Relaxed structures: Fe(110) on Y2SiO5(001) (X2 oxyorthosilicate structure)

The metal film is strained to fit the substrate, and the learned potential PET-MAD placed it. DFT then relaxed the substrate's upper half and the film's two nearest planes, with the rest of the film rigid.

The substrate's slab alone (40 O, 8 Si and 16 Y atoms), relaxed in r2SCAN+rVV10:
64
Lattice="-2.8204 6.0694 0 -13.0612 -6.0694 0 0 0 26.495" pbc="T T F"
O -8.947 -0.247 5.5
O -1.006 -0.247 5.5
Y -14.642 -1.059 5.669
Y -6.701 -1.059 5.669
O -13.717 -2.97 5.752
O -8.597 3.099 5.752
O -11.09 -5.138 6.25
O -5.97 0.931 6.25
O -10.925 -1.92 6.462
Y -9.966 1.644 6.514
Y -2.025 1.644 6.514
O -5.805 4.149 6.462
Si -9.483 -1.318 6.63
Si -4.363 4.751 6.63
O -8.233 -2.395 6.711
O -3.113 3.675 6.711
Y -12.323 -3.008 7.683
Si -13.267 0.547 7.696
Si -5.326 0.547 7.696
Y -7.203 3.062 7.683
O -13.658 -1.07 7.769
O -5.717 -1.07 7.769
O -11.691 0.838 7.825
O -3.75 0.838 7.825
O -9.261 -0.473 8.027
O -1.32 -0.473 8.027
O -9.256 2.332 8.432
O -1.315 2.332 8.432
O -11.341 -4.798 8.832
O -6.22 1.272 8.832
Y -7.558 -1.705 9.018
Y -2.437 4.365 9.018
Y -10.282 0.82 9.632
Y -2.341 0.82 9.632
O -11.735 -2.318 9.757
O -6.615 3.751 9.757
O -8.624 -3.265 10.244
O -3.503 2.805 10.244
O -8.608 -0.451 10.629
O -3.487 5.618 10.629
O -14.128 -1.785 10.864
O -6.187 -1.785 10.864
Si -12.539 -1.532 10.92
Si -4.598 -1.532 10.92
O -12.133 0.084 10.855
O -4.192 0.084 10.855
Y -10.678 -4.023 10.982
Y -5.558 2.046 10.982
Si -8.376 0.364 12.038
Si -0.435 0.364 12.038
O -9.621 1.449 11.966
O -1.68 1.449 11.966
O -12.049 -5.124 12.223
Y -7.911 -2.611 12.167
O -6.929 0.946 12.223
Y -2.791 3.458 12.167
O -11.82 -1.95 12.324
O -6.699 4.119 12.324
O -9.266 -4.092 12.905
O -4.146 1.977 12.905
Y -11.157 0.069 12.951
Y -3.216 0.069 12.951
O -8.922 -0.717 13.157
O -3.802 5.353 13.157

The strained film alone (72 Fe atoms), relaxed in r2SCAN+rVV10:
72
Lattice="-2.8204 6.0694 0 -13.0612 -6.0694 0 0 0 26.495" pbc="T T F"
Fe -12.015 -4.788 15.303
Fe -9.839 -3.776 15.303
Fe -13.681 -3.102 15.303
Fe -7.662 -2.764 15.303
Fe -11.504 -2.09 15.303
Fe -5.485 -1.753 15.303
Fe -9.327 -1.078 15.303
Fe -3.308 -0.741 15.303
Fe -13.17 -0.404 15.303
Fe -7.15 -0.067 15.303
Fe -1.131 0.27 15.303
Fe -10.993 0.608 15.303
Fe -4.974 0.945 15.303
Fe -8.816 1.619 15.303
Fe -2.797 1.956 15.303
Fe -6.639 2.631 15.303
Fe -4.462 3.642 15.303
Fe -2.286 4.654 15.303
Fe -11.762 -3.441 17.37
Fe -9.585 -2.429 17.37
Fe -13.428 -1.755 17.37
Fe -7.408 -1.417 17.37
Fe -11.251 -0.743 17.37
Fe -5.231 -0.406 17.37
Fe -15.093 -0.069 17.37
Fe -9.074 0.268 17.37
Fe -3.054 0.606 17.37
Fe -12.916 0.943 17.37
Fe -6.897 1.28 17.37
Fe -0.877 1.617 17.37
Fe -10.739 1.954 17.37
Fe -4.72 2.292 17.37
Fe -8.563 2.966 17.37
Fe -2.543 3.303 17.37
Fe -6.386 3.978 17.37
Fe -4.209 4.989 17.37
Fe -12.006 -4.792 19.446
Fe -9.829 -3.78 19.446
Fe -13.672 -3.106 19.446
Fe -7.652 -2.769 19.446
Fe -11.495 -2.094 19.446
Fe -5.475 -1.757 19.446
Fe -9.318 -1.083 19.446
Fe -3.298 -0.746 19.446
Fe -13.16 -0.408 19.446
Fe -7.141 -0.071 19.446
Fe -1.121 0.266 19.446
Fe -10.983 0.603 19.446
Fe -4.964 0.94 19.446
Fe -8.807 1.615 19.446
Fe -2.787 1.952 19.446
Fe -6.63 2.626 19.446
Fe -4.453 3.638 19.446
Fe -2.276 4.649 19.446
Fe -11.75 -3.443 21.464
Fe -9.573 -2.432 21.464
Fe -13.416 -1.757 21.464
Fe -7.396 -1.42 21.464
Fe -11.239 -0.746 21.464
Fe -5.22 -0.408 21.464
Fe -15.082 -0.071 21.464
Fe -9.062 0.266 21.464
Fe -3.043 0.603 21.464
Fe -12.905 0.94 21.464
Fe -6.885 1.277 21.464
Fe -0.866 1.615 21.464
Fe -10.728 1.952 21.464
Fe -4.708 2.289 21.464
Fe -8.551 2.963 21.464
Fe -2.532 3.301 21.464
Fe -6.374 3.975 21.464
Fe -4.197 4.987 21.464
